Relaxed surfaces of Y4Ga2O9 (P21/c)

Miller indices refer to the conventional cell with roughly a = 7.5 Å, b = 10.7 Å, c = 11.4 Å, beta = 108.2°. A slab's termination, or an adsorbate's site, needn't be the most stable one. Unless it was free, the lattice is the bulk crystal's, which may come from another functional.

A (20-1) slab (16 Ga, 72 O and 32 Y atoms), relaxed in r2SCAN with the first 34 atoms held:
120
Lattice="10.5877 0 0 0 21.5311 0 0 0 23.3352" pbc="T T F"
O 2.584 13.46 10.136
O 8.097 16.44 10.151
O 2.49 15.92 11.339
O 7.777 0.534 11.443
O 8.003 18.9 11.354
Ga 1.793 6.587 11.505
Ga 7.121 9.47 11.506
O 2.713 19.116 11.461
Y 6.52 2.413 11.625
O 5.221 4.264 11.618
O 0.067 7.144 11.602
O 5.348 9.164 11.591
O 0.087 11.952 11.621
Y 1.08 14.053 11.629
Y 6.552 17.106 11.631
Y 1.338 20.923 11.646
O 10.515 1.213 11.717
O 2.708 1.256 11.67
Y 1.226 3.065 11.711
O 8.002 4.222 11.665
Y 6.632 6.086 11.689
Y 1.258 9.903 11.704
Y 6.374 12.956 11.706
O 5.381 15.057 11.714
O 0.055 17.845 11.744
O 5.361 19.865 11.733
Ga 1.827 17.539 11.829
Ga 7.087 20.422 11.83
O 2.483 4.944 11.892
O 8.007 7.893 11.874
O 2.709 8.109 11.981
O 7.784 11.089 11.996
O 2.804 10.569 13.184
O 7.878 13.549 13.199
O 1.845 5.12 7.532
O 2.703 11.941 7.831
O 2.918 8.368 7.902
Ga 1.747 6.887 7.98
O 0.206 7.857 7.998
O 0.368 1.049 8.06
Y 1.148 3.201 8.105
O 2.468 15.657 8.123
Ga 1.93 17.339 8.085
O 2.893 18.862 8.101
Y 1.373 10.037 8.206
O 10.54 11.895 8.234
O 0.308 18.157 8.199
Y 1.32 13.571 8.264
Y 1.182 20.488 8.252
O 7.91 2.618 9.546
O 2.758 2.91 9.468
Ga 3.567 11.961 9.472
O 2.794 21.219 9.472
O 8.314 5.922 9.629
Y 9.363 7.829 9.71
O 10.574 14.71 9.732
Y 9.442 1.139 9.795
O 10.485 3.464 9.825
O 2.457 6.572 9.768
O 7.888 9.54 9.758
Ga 8.72 4.21 9.919
Y 3.978 8.311 9.855
O 0.089 9.679 9.937
Y 9.197 11.359 9.89
O 5.096 12.772 9.932
Y 4.181 19.304 9.914
O 10.419 20.411 9.909
Ga 3.561 1.29 10.034
Y 3.871 4.858 9.994
O 2.854 10.326 10.032
Ga 8.808 14.828 9.968
Y 4.082 15.211 9.965
O 4.945 17.299 10.009
Y 9.569 18.206 9.981
O 5.219 6.541 10.076
O 7.998 13.286 10.146
O 5.297 1.448 10.177
O 0.004 4.03 13.158
O 2.704 13.723 13.19
Y 9.165 0.62 13.341
Ga 8.855 4.188 13.301
O 10.239 9.71 13.326
O 8.148 16.682 13.303
O 10.512 20.468 13.26
Ga 3.426 1.268 13.416
O 5.125 6.598 13.426
Y 9.475 7.705 13.421
Y 4.275 8.803 13.354
Y 9.376 11.798 13.37
Ga 3.514 12.181 13.368
O 10.389 14.237 13.403
Y 3.903 15.65 13.445
O 5.383 17.329 13.398
O 5.192 2.014 13.51
Y 4.148 4.339 13.54
Y 9.272 18.698 13.48
O 5.28 12.299 13.603
O 2.594 17.469 13.577
Y 4.07 19.18 13.625
O 7.751 20.437 13.567
O 3.02 21.087 13.706
O 2.616 2.86 13.789
O 8.052 2.568 13.868
O 8.088 5.79 13.863
Ga 8.861 15.048 13.863
Y 6.476 6.521 15.084
O 5.602 8.852 15.136
Y 6.613 13.438 15.071
O 5.246 15.114 15.102
Y 6.667 16.972 15.13
Y 6.442 2.277 15.23
O 8.186 8.147 15.234
Ga 7.224 9.669 15.25
O 7.762 11.352 15.213
O 5.661 4.429 15.275
O 5.5 19.152 15.337
O 8.212 18.641 15.434
Ga 7.041 20.122 15.355
O 7.997 15.068 15.505
O 7.139 0.357 15.803

A (20-1) slab with OH added as an adsorbate (16 Ga, 1 H, 73 O and 32 Y atoms, net moment 1 μB), relaxed in r2SCAN with the first 75 atoms held:
122
Lattice="10.5877 0 0 0 21.5311 0 0 0 23.3352" pbc="T T F"
O 1.845 5.12 6.282
O 2.703 11.941 6.581
Ga 1.747 6.887 6.73
O 0.206 7.857 6.748
O 2.918 8.368 6.652
O 0.368 1.049 6.81
Ga 1.93 17.339 6.835
Y 1.148 3.201 6.855
O 2.468 15.657 6.873
O 0.308 18.157 6.949
O 2.893 18.862 6.851
Y 1.373 10.037 6.956
O 10.54 11.895 6.984
Y 1.32 13.571 7.014
Y 1.182 20.488 7.002
O 2.758 2.91 8.218
Ga 3.567 11.961 8.222
O 2.794 21.219 8.222
O 7.91 2.618 8.296
O 8.314 5.922 8.379
Y 9.442 1.139 8.545
O 2.457 6.572 8.518
Y 9.363 7.829 8.46
O 7.888 9.54 8.508
O 10.574 14.71 8.482
O 10.485 3.464 8.575
Y 3.978 8.311 8.605
Y 9.197 11.359 8.64
Ga 8.72 4.21 8.669
Y 3.871 4.858 8.744
O 0.089 9.679 8.687
O 5.096 12.772 8.682
Ga 8.808 14.828 8.718
Y 4.082 15.211 8.715
Y 9.569 18.206 8.731
Y 4.181 19.304 8.664
O 10.419 20.411 8.659
Ga 3.561 1.29 8.784
O 5.219 6.541 8.826
O 2.854 10.326 8.782
O 4.945 17.299 8.759
O 5.297 1.448 8.927
O 7.998 13.286 8.896
O 2.584 13.46 8.886
O 8.097 16.44 8.901
O 2.49 15.92 10.089
O 8.003 18.9 10.104
O 7.777 0.534 10.193
O 2.713 19.116 10.211
Ga 1.793 6.587 10.255
O 5.348 9.164 10.341
Ga 7.121 9.47 10.256
O 2.708 1.256 10.42
Y 6.52 2.413 10.375
O 8.002 4.222 10.415
O 5.221 4.264 10.368
Y 6.632 6.086 10.439
O 0.067 7.144 10.352
O 0.087 11.952 10.371
Y 1.08 14.053 10.379
Y 6.552 17.106 10.381
Y 1.338 20.923 10.396
O 10.515 1.213 10.467
Y 1.226 3.065 10.461
Y 1.258 9.903 10.454
Y 6.374 12.956 10.456
O 5.381 15.057 10.464
O 0.055 17.845 10.494
O 5.361 19.865 10.483
O 2.483 4.944 10.642
O 8.007 7.893 10.624
Ga 1.827 17.539 10.579
Ga 7.087 20.422 10.58
O 2.709 8.109 10.731
O 7.784 11.089 10.746
O 10.581 3.978 11.924
O 2.679 13.728 12.003
O 10.505 20.459 12.008
Y 9.169 0.636 12.084
Ga 8.849 4.184 12.052
Y 4.259 8.874 12.121
O 10.196 9.721 12.064
O 2.801 10.548 12.127
Y 9.327 11.794 12.123
O 10.169 14.206 12.096
Y 3.893 15.619 12.138
O 8.086 16.672 12.124
O 5.349 17.349 12.135
Ga 3.422 1.273 12.165
O 5.124 6.567 12.171
Y 9.472 7.705 12.173
O 5.247 12.179 12.166
O 7.626 13.482 12.191
Y 9.273 18.7 12.227
O 5.192 1.987 12.255
Y 4.143 4.36 12.283
O 2.591 17.449 12.323
O 7.75 20.443 12.32
Y 4.044 19.192 12.35
O 2.996 21.089 12.447
O 2.616 2.862 12.538
O 8.034 2.559 12.607
O 8.086 5.78 12.606
Ga 3.45 12.182 12.578
Ga 8.63 14.969 12.649
Y 6.462 6.501 13.83
O 5.376 15.137 13.844
O 5.615 8.767 13.902
Y 6.249 13.073 13.878
Y 6.599 17.117 13.886
Y 6.426 2.287 13.976
O 5.646 4.408 14.03
O 8.217 8.086 14.026
O 7.716 11.275 14.011
Ga 7.229 9.581 14.052
O 5.498 19.185 14.072
Ga 7.046 20.166 14.105
O 8.211 18.672 14.194
O 4.022 12.399 14.428
O 7.723 15.05 14.362
O 7.138 0.375 14.586
H 3.4 12.815 15.028

A (20-1) slab with OH added as an adsorbate (16 Ga, 1 H, 73 O and 32 Y atoms, net moment 1 μB), relaxed in r2SCAN with the first 75 atoms held:
122
Lattice="10.5877 0 0 0 21.5311 0 0 0 23.3352" pbc="T T F"
O 1.845 5.12 6.282
O 2.703 11.941 6.581
Ga 1.747 6.887 6.73
O 0.206 7.857 6.748
O 2.918 8.368 6.652
O 0.368 1.049 6.81
Ga 1.93 17.339 6.835
Y 1.148 3.201 6.855
O 2.468 15.657 6.873
O 0.308 18.157 6.949
O 2.893 18.862 6.851
Y 1.373 10.037 6.956
O 10.54 11.895 6.984
Y 1.32 13.571 7.014
Y 1.182 20.488 7.002
O 2.758 2.91 8.218
Ga 3.567 11.961 8.222
O 2.794 21.219 8.222
O 7.91 2.618 8.296
O 8.314 5.922 8.379
Y 9.442 1.139 8.545
O 2.457 6.572 8.518
Y 9.363 7.829 8.46
O 7.888 9.54 8.508
O 10.574 14.71 8.482
O 10.485 3.464 8.575
Y 3.978 8.311 8.605
Y 9.197 11.359 8.64
Ga 8.72 4.21 8.669
Y 3.871 4.858 8.744
O 0.089 9.679 8.687
O 5.096 12.772 8.682
Ga 8.808 14.828 8.718
Y 4.082 15.211 8.715
Y 9.569 18.206 8.731
Y 4.181 19.304 8.664
O 10.419 20.411 8.659
Ga 3.561 1.29 8.784
O 5.219 6.541 8.826
O 2.854 10.326 8.782
O 4.945 17.299 8.759
O 5.297 1.448 8.927
O 7.998 13.286 8.896
O 2.584 13.46 8.886
O 8.097 16.44 8.901
O 2.49 15.92 10.089
O 8.003 18.9 10.104
O 7.777 0.534 10.193
O 2.713 19.116 10.211
Ga 1.793 6.587 10.255
O 5.348 9.164 10.341
Ga 7.121 9.47 10.256
O 2.708 1.256 10.42
Y 6.52 2.413 10.375
O 8.002 4.222 10.415
O 5.221 4.264 10.368
Y 6.632 6.086 10.439
O 0.067 7.144 10.352
O 0.087 11.952 10.371
Y 1.08 14.053 10.379
Y 6.552 17.106 10.381
Y 1.338 20.923 10.396
O 10.515 1.213 10.467
Y 1.226 3.065 10.461
Y 1.258 9.903 10.454
Y 6.374 12.956 10.456
O 5.381 15.057 10.464
O 0.055 17.845 10.494
O 5.361 19.865 10.483
O 2.483 4.944 10.642
O 8.007 7.893 10.624
Ga 1.827 17.539 10.579
Ga 7.087 20.422 10.58
O 2.709 8.109 10.731
O 7.784 11.089 10.746
O 2.691 13.701 11.944
O 10.578 3.834 11.973
O 10.498 20.458 12.001
Y 9.165 0.645 12.086
Ga 3.499 1.253 12.135
Ga 8.845 4.163 12.073
O 5.411 6.63 12.116
O 10.237 9.748 12.059
O 2.879 10.505 12.086
Y 9.345 11.799 12.127
O 7.723 13.576 12.083
O 10.298 14.185 12.115
O 8.138 16.672 12.073
O 5.313 1.665 12.195
Y 9.484 7.727 12.174
Y 4.214 8.599 12.231
Ga 3.502 12.144 12.175
Y 3.908 15.62 12.209
O 5.395 17.354 12.182
Y 9.257 18.703 12.224
O 2.597 17.457 12.321
Y 4.025 19.193 12.318
O 7.753 20.442 12.32
Y 4.01 4.708 12.4
O 5.256 12.398 12.377
O 2.958 21.083 12.413
O 8.014 2.55 12.593
O 2.81 2.885 12.579
O 8.239 5.778 12.696
Ga 8.807 15.022 12.652
O 3.15 6.658 13.316
Y 6.372 2.26 13.927
Y 6.56 6.517 13.87
H 2.41 6.664 13.928
Y 6.552 13.405 13.894
O 5.219 15.144 13.897
Y 6.686 16.914 13.909
O 5.698 4.416 13.963
O 8.243 8.169 13.996
O 5.641 8.817 13.953
Ga 7.232 9.662 14.022
O 7.755 11.354 13.977
O 5.463 19.233 14.059
Ga 7.051 20.172 14.101
O 8.151 18.646 14.191
O 7.974 15.083 14.312
O 7.153 0.369 14.611

A (20-1) slab with OH added as an adsorbate (16 Ga, 1 H, 73 O and 32 Y atoms, net moment 1 μB), relaxed in r2SCAN with the first 75 atoms held:
122
Lattice="10.5877 0 0 0 21.5311 0 0 0 23.3352" pbc="T T F"
O 1.845 5.12 6.282
O 2.703 11.941 6.581
Ga 1.747 6.887 6.73
O 0.206 7.857 6.748
O 2.918 8.368 6.652
O 0.368 1.049 6.81
Ga 1.93 17.339 6.835
Y 1.148 3.201 6.855
O 2.468 15.657 6.873
O 0.308 18.157 6.949
O 2.893 18.862 6.851
Y 1.373 10.037 6.956
O 10.54 11.895 6.984
Y 1.32 13.571 7.014
Y 1.182 20.488 7.002
O 2.758 2.91 8.218
Ga 3.567 11.961 8.222
O 2.794 21.219 8.222
O 7.91 2.618 8.296
O 8.314 5.922 8.379
Y 9.442 1.139 8.545
O 2.457 6.572 8.518
Y 9.363 7.829 8.46
O 7.888 9.54 8.508
O 10.574 14.71 8.482
O 10.485 3.464 8.575
Y 3.978 8.311 8.605
Y 9.197 11.359 8.64
Ga 8.72 4.21 8.669
Y 3.871 4.858 8.744
O 0.089 9.679 8.687
O 5.096 12.772 8.682
Ga 8.808 14.828 8.718
Y 4.082 15.211 8.715
Y 9.569 18.206 8.731
Y 4.181 19.304 8.664
O 10.419 20.411 8.659
Ga 3.561 1.29 8.784
O 5.219 6.541 8.826
O 2.854 10.326 8.782
O 4.945 17.299 8.759
O 5.297 1.448 8.927
O 7.998 13.286 8.896
O 2.584 13.46 8.886
O 8.097 16.44 8.901
O 2.49 15.92 10.089
O 8.003 18.9 10.104
O 7.777 0.534 10.193
O 2.713 19.116 10.211
Ga 1.793 6.587 10.255
O 5.348 9.164 10.341
Ga 7.121 9.47 10.256
O 2.708 1.256 10.42
Y 6.52 2.413 10.375
O 8.002 4.222 10.415
O 5.221 4.264 10.368
Y 6.632 6.086 10.439
O 0.067 7.144 10.352
O 0.087 11.952 10.371
Y 1.08 14.053 10.379
Y 6.552 17.106 10.381
Y 1.338 20.923 10.396
O 10.515 1.213 10.467
Y 1.226 3.065 10.461
Y 1.258 9.903 10.454
Y 6.374 12.956 10.456
O 5.381 15.057 10.464
O 0.055 17.845 10.494
O 5.361 19.865 10.483
O 2.483 4.944 10.642
O 8.007 7.893 10.624
Ga 1.827 17.539 10.579
Ga 7.087 20.422 10.58
O 2.709 8.109 10.731
O 7.784 11.089 10.746
O 10.571 4.101 11.923
O 2.666 13.726 11.964
O 10.506 20.463 12.007
Y 9.152 0.598 12.1
Ga 8.802 4.208 12.072
Y 4.262 8.774 12.114
O 10.238 9.773 12.076
O 2.868 10.548 12.053
Y 9.344 11.826 12.126
O 7.708 13.576 12.092
O 10.272 14.184 12.104
O 8.131 16.683 12.069
O 5.375 17.335 12.147
Ga 3.419 1.275 12.167
H 0.46 5.339 12.238
O 5.125 6.574 12.176
Ga 3.495 12.191 12.175
Y 3.902 15.647 12.2
Y 9.265 18.684 12.236
O 5.184 2.015 12.263
Y 4.129 4.367 12.287
Y 9.494 7.762 12.268
O 2.588 17.468 12.328
O 7.747 20.427 12.315
O 0.755 6.385 12.421
O 5.255 12.358 12.377
Y 4.064 19.181 12.373
O 2.584 2.866 12.515
O 3.011 21.093 12.454
O 8.072 2.571 12.627
O 8.06 5.796 12.627
Ga 8.788 15.035 12.661
Y 6.457 6.527 13.85
O 5.582 8.821 13.908
Y 6.535 13.443 13.905
O 5.197 15.154 13.895
Y 6.642 16.982 13.899
Y 6.434 2.287 13.98
O 5.648 4.419 14.029
O 8.163 8.151 14.043
Ga 7.188 9.667 14.041
O 7.717 11.35 13.995
O 5.489 19.169 14.089
Ga 7.037 20.127 14.107
O 8.204 18.649 14.19
O 7.953 15.098 14.315
O 7.152 0.366 14.535

A (20-1) slab with OH added as an adsorbate (16 Ga, 1 H, 73 O and 32 Y atoms, net moment 1 μB), relaxed in r2SCAN with the first 75 atoms held:
122
Lattice="10.5877 0 0 0 21.5311 0 0 0 23.3352" pbc="T T F"
O 1.845 5.12 6.282
O 2.703 11.941 6.581
Ga 1.747 6.887 6.73
O 0.206 7.857 6.748
O 2.918 8.368 6.652
O 0.368 1.049 6.81
Ga 1.93 17.339 6.835
Y 1.148 3.201 6.855
O 2.468 15.657 6.873
O 0.308 18.157 6.949
O 2.893 18.862 6.851
Y 1.373 10.037 6.956
O 10.54 11.895 6.984
Y 1.32 13.571 7.014
Y 1.182 20.488 7.002
O 2.758 2.91 8.218
Ga 3.567 11.961 8.222
O 2.794 21.219 8.222
O 7.91 2.618 8.296
O 8.314 5.922 8.379
Y 9.442 1.139 8.545
O 2.457 6.572 8.518
Y 9.363 7.829 8.46
O 7.888 9.54 8.508
O 10.574 14.71 8.482
O 10.485 3.464 8.575
Y 3.978 8.311 8.605
Y 9.197 11.359 8.64
Ga 8.72 4.21 8.669
Y 3.871 4.858 8.744
O 0.089 9.679 8.687
O 5.096 12.772 8.682
Ga 8.808 14.828 8.718
Y 4.082 15.211 8.715
Y 9.569 18.206 8.731
Y 4.181 19.304 8.664
O 10.419 20.411 8.659
Ga 3.561 1.29 8.784
O 5.219 6.541 8.826
O 2.854 10.326 8.782
O 4.945 17.299 8.759
O 5.297 1.448 8.927
O 7.998 13.286 8.896
O 2.584 13.46 8.886
O 8.097 16.44 8.901
O 2.49 15.92 10.089
O 8.003 18.9 10.104
O 7.777 0.534 10.193
O 2.713 19.116 10.211
Ga 1.793 6.587 10.255
O 5.348 9.164 10.341
Ga 7.121 9.47 10.256
O 2.708 1.256 10.42
Y 6.52 2.413 10.375
O 8.002 4.222 10.415
O 5.221 4.264 10.368
Y 6.632 6.086 10.439
O 0.067 7.144 10.352
O 0.087 11.952 10.371
Y 1.08 14.053 10.379
Y 6.552 17.106 10.381
Y 1.338 20.923 10.396
O 10.515 1.213 10.467
Y 1.226 3.065 10.461
Y 1.258 9.903 10.454
Y 6.374 12.956 10.456
O 5.381 15.057 10.464
O 0.055 17.845 10.494
O 5.361 19.865 10.483
O 2.483 4.944 10.642
O 8.007 7.893 10.624
Ga 1.827 17.539 10.579
Ga 7.087 20.422 10.58
O 2.709 8.109 10.731
O 7.784 11.089 10.746
O 10.559 3.924 11.934
O 2.686 13.736 11.963
O 10.501 20.455 12.004
Y 9.173 0.644 12.084
Ga 8.828 4.195 12.069
Y 4.312 8.784 12.141
O 10.273 9.725 12.059
O 2.869 10.549 12.055
O 7.734 13.573 12.067
O 10.327 14.231 12.109
O 8.139 16.664 12.078
Ga 3.427 1.283 12.166
O 5.129 6.56 12.156
Y 9.441 7.747 12.218
Y 9.308 11.727 12.173
Ga 3.493 12.186 12.182
Y 3.921 15.62 12.221
O 5.414 17.371 12.206
Y 9.252 18.691 12.221
O 5.192 1.983 12.256
Y 4.166 4.384 12.299
O 2.604 17.461 12.319
Y 4.02 19.185 12.306
O 7.75 20.446 12.321
O 5.255 12.371 12.359
O 3.001 21.093 12.444
O 2.617 2.871 12.536
O 8.024 2.555 12.604
O 8.096 5.792 12.606
Ga 8.815 15.005 12.646
O 5.635 8.763 13.842
Y 6.496 6.614 13.853
O 7.784 11.326 13.869
Y 6.595 13.315 13.894
O 5.247 15.109 13.874
Y 6.713 16.841 13.922
Y 6.42 2.309 13.986
O 5.66 4.411 14.009
O 8.196 8.147 13.972
O 5.446 19.254 14.062
Ga 7.054 20.165 14.099
O 8.131 18.636 14.19
O 7.994 15.044 14.313
Ga 7.198 9.655 14.451
O 7.119 0.368 14.592
O 6.882 9.808 16.252
H 7.631 10.202 16.706

A (20-1) slab (16 Ga, 72 O and 32 Y atoms), relaxed in r2SCAN with the first 75 atoms held:
120
Lattice="10.5877 0 0 0 21.5311 0 0 0 23.3352" pbc="T T F"
O 1.845 5.12 6.282
O 2.703 11.941 6.581
Ga 1.747 6.887 6.73
O 0.206 7.857 6.748
O 2.918 8.368 6.652
O 0.368 1.049 6.81
Ga 1.93 17.339 6.835
Y 1.148 3.201 6.855
O 2.468 15.657 6.873
O 0.308 18.157 6.949
O 2.893 18.862 6.851
Y 1.373 10.037 6.956
O 10.54 11.895 6.984
Y 1.32 13.571 7.014
Y 1.182 20.488 7.002
O 2.758 2.91 8.218
Ga 3.567 11.961 8.222
O 2.794 21.219 8.222
O 7.91 2.618 8.296
O 8.314 5.922 8.379
Y 9.442 1.139 8.545
O 2.457 6.572 8.518
Y 9.363 7.829 8.46
O 7.888 9.54 8.508
O 10.574 14.71 8.482
O 10.485 3.464 8.575
Y 3.978 8.311 8.605
Y 9.197 11.359 8.64
Ga 8.72 4.21 8.669
Y 3.871 4.858 8.744
O 0.089 9.679 8.687
O 5.096 12.772 8.682
Ga 8.808 14.828 8.718
Y 4.082 15.211 8.715
Y 9.569 18.206 8.731
Y 4.181 19.304 8.664
O 10.419 20.411 8.659
Ga 3.561 1.29 8.784
O 5.219 6.541 8.826
O 2.854 10.326 8.782
O 4.945 17.299 8.759
O 5.297 1.448 8.927
O 7.998 13.286 8.896
O 2.584 13.46 8.886
O 8.097 16.44 8.901
O 2.49 15.92 10.089
O 8.003 18.9 10.104
O 7.777 0.534 10.193
O 2.713 19.116 10.211
Ga 1.793 6.587 10.255
O 5.348 9.164 10.341
Ga 7.121 9.47 10.256
O 2.708 1.256 10.42
Y 6.52 2.413 10.375
O 8.002 4.222 10.415
O 5.221 4.264 10.368
Y 6.632 6.086 10.439
O 0.067 7.144 10.352
O 0.087 11.952 10.371
Y 1.08 14.053 10.379
Y 6.552 17.106 10.381
Y 1.338 20.923 10.396
O 10.515 1.213 10.467
Y 1.226 3.065 10.461
Y 1.258 9.903 10.454
Y 6.374 12.956 10.456
O 5.381 15.057 10.464
O 0.055 17.845 10.494
O 5.361 19.865 10.483
O 2.483 4.944 10.642
O 8.007 7.893 10.624
Ga 1.827 17.539 10.579
Ga 7.087 20.422 10.58
O 2.709 8.109 10.731
O 7.784 11.089 10.746
O 0.004 4.021 11.911
O 2.668 13.715 11.961
O 10.509 20.464 12.008
Y 9.165 0.619 12.09
Ga 8.856 4.187 12.051
Y 4.29 8.782 12.119
O 10.232 9.73 12.067
O 2.867 10.535 12.072
Y 9.343 11.825 12.127
O 7.712 13.568 12.091
O 10.271 14.166 12.11
O 8.134 16.677 12.071
O 5.376 17.328 12.147
Ga 3.425 1.266 12.165
O 5.134 6.58 12.18
Y 9.477 7.717 12.172
Ga 3.497 12.182 12.179
Y 3.903 15.644 12.199
Y 9.265 18.695 12.234
O 5.191 2.011 12.26
Y 4.152 4.336 12.291
O 2.588 17.463 12.328
O 7.747 20.438 12.318
O 5.26 12.337 12.377
Y 4.065 19.178 12.373
O 2.616 2.858 12.539
O 3.016 21.086 12.454
O 8.051 2.566 12.617
O 8.097 5.792 12.61
Ga 8.791 15.031 12.662
Y 6.488 6.51 13.839
O 5.623 8.819 13.899
Y 6.54 13.439 13.905
O 5.201 15.142 13.891
Y 6.644 16.983 13.897
Y 6.442 2.274 13.981
O 5.666 4.422 14.03
O 8.208 8.136 13.999
Ga 7.238 9.653 14.026
O 7.751 11.341 13.986
O 5.492 19.156 14.087
Ga 7.035 20.125 14.106
O 8.205 18.646 14.188
O 7.957 15.087 14.316
O 7.134 0.357 14.561

A (20-1) slab (16 Ga, 72 O and 32 Y atoms), relaxed in HSE06+D4 with the first 75 atoms held:
120
Lattice="10.5877 0 0 0 21.5311 0 0 0 23.3352" pbc="T T F"
O 1.845 5.12 6.282
O 2.703 11.941 6.581
Ga 1.747 6.887 6.73
O 0.206 7.857 6.748
O 2.918 8.368 6.652
O 0.368 1.049 6.81
Ga 1.93 17.339 6.835
Y 1.148 3.201 6.855
O 2.468 15.657 6.873
O 0.308 18.157 6.949
O 2.893 18.862 6.851
Y 1.373 10.037 6.956
O 10.54 11.895 6.984
Y 1.32 13.571 7.014
Y 1.182 20.488 7.002
O 2.758 2.91 8.218
Ga 3.567 11.961 8.222
O 2.794 21.219 8.222
O 7.91 2.618 8.296
O 8.314 5.922 8.379
Y 9.442 1.139 8.545
O 2.457 6.572 8.518
Y 9.363 7.829 8.46
O 7.888 9.54 8.508
O 10.574 14.71 8.482
O 10.485 3.464 8.575
Y 3.978 8.311 8.605
Y 9.197 11.359 8.64
Ga 8.72 4.21 8.669
Y 3.871 4.858 8.744
O 0.089 9.679 8.687
O 5.096 12.772 8.682
Ga 8.808 14.828 8.718
Y 4.082 15.211 8.715
Y 9.569 18.206 8.731
Y 4.181 19.304 8.664
O 10.419 20.411 8.659
Ga 3.561 1.29 8.784
O 5.219 6.541 8.826
O 2.854 10.326 8.782
O 4.945 17.299 8.759
O 5.297 1.448 8.927
O 7.998 13.286 8.896
O 2.584 13.46 8.886
O 8.097 16.44 8.901
O 2.49 15.92 10.089
O 8.003 18.9 10.104
O 7.777 0.534 10.193
O 2.713 19.116 10.211
Ga 1.793 6.587 10.255
O 5.348 9.164 10.341
Ga 7.121 9.47 10.256
O 2.708 1.256 10.42
Y 6.52 2.413 10.375
O 8.002 4.222 10.415
O 5.221 4.264 10.368
Y 6.632 6.086 10.439
O 0.067 7.144 10.352
O 0.087 11.952 10.371
Y 1.08 14.053 10.379
Y 6.552 17.106 10.381
Y 1.338 20.923 10.396
O 10.515 1.213 10.467
Y 1.226 3.065 10.461
Y 1.258 9.903 10.454
Y 6.374 12.956 10.456
O 5.381 15.057 10.464
O 0.055 17.845 10.494
O 5.361 19.865 10.483
O 2.483 4.944 10.642
O 8.007 7.893 10.624
Ga 1.827 17.539 10.579
Ga 7.087 20.422 10.58
O 2.709 8.109 10.731
O 7.784 11.089 10.746
O 0.003 3.999 11.897
O 2.672 13.719 11.945
Ga 8.861 4.182 12.04
O 10.233 9.733 12.049
O 2.885 10.54 12.04
O 8.13 16.689 12.045
O 10.502 20.464 11.984
Y 9.169 0.62 12.062
Y 4.286 8.778 12.099
Y 9.341 11.828 12.101
O 7.717 13.571 12.065
O 10.263 14.184 12.075
O 5.371 17.328 12.123
Ga 3.44 1.263 12.15
O 5.205 2.006 12.24
O 5.149 6.582 12.16
Y 9.474 7.728 12.152
Ga 3.503 12.189 12.151
Y 3.906 15.65 12.176
Y 9.259 18.703 12.211
Y 4.157 4.335 12.273
O 2.599 17.46 12.316
O 7.759 20.449 12.305
O 5.26 12.356 12.354
Y 4.063 19.174 12.351
O 3.033 21.084 12.438
O 2.643 2.859 12.527
O 8.058 2.557 12.601
O 8.113 5.793 12.596
Ga 8.785 15.043 12.625
Y 6.498 6.51 13.802
Y 6.447 2.272 13.95
O 5.618 8.826 13.862
Y 6.541 13.457 13.865
O 5.208 15.148 13.854
Y 6.642 16.988 13.86
O 5.684 4.423 13.992
O 8.193 8.149 13.954
Ga 7.224 9.665 13.982
O 7.74 11.349 13.952
O 5.492 19.152 14.049
Ga 7.025 20.129 14.075
O 8.193 18.647 14.151
O 7.949 15.099 14.275
O 7.099 0.358 14.541
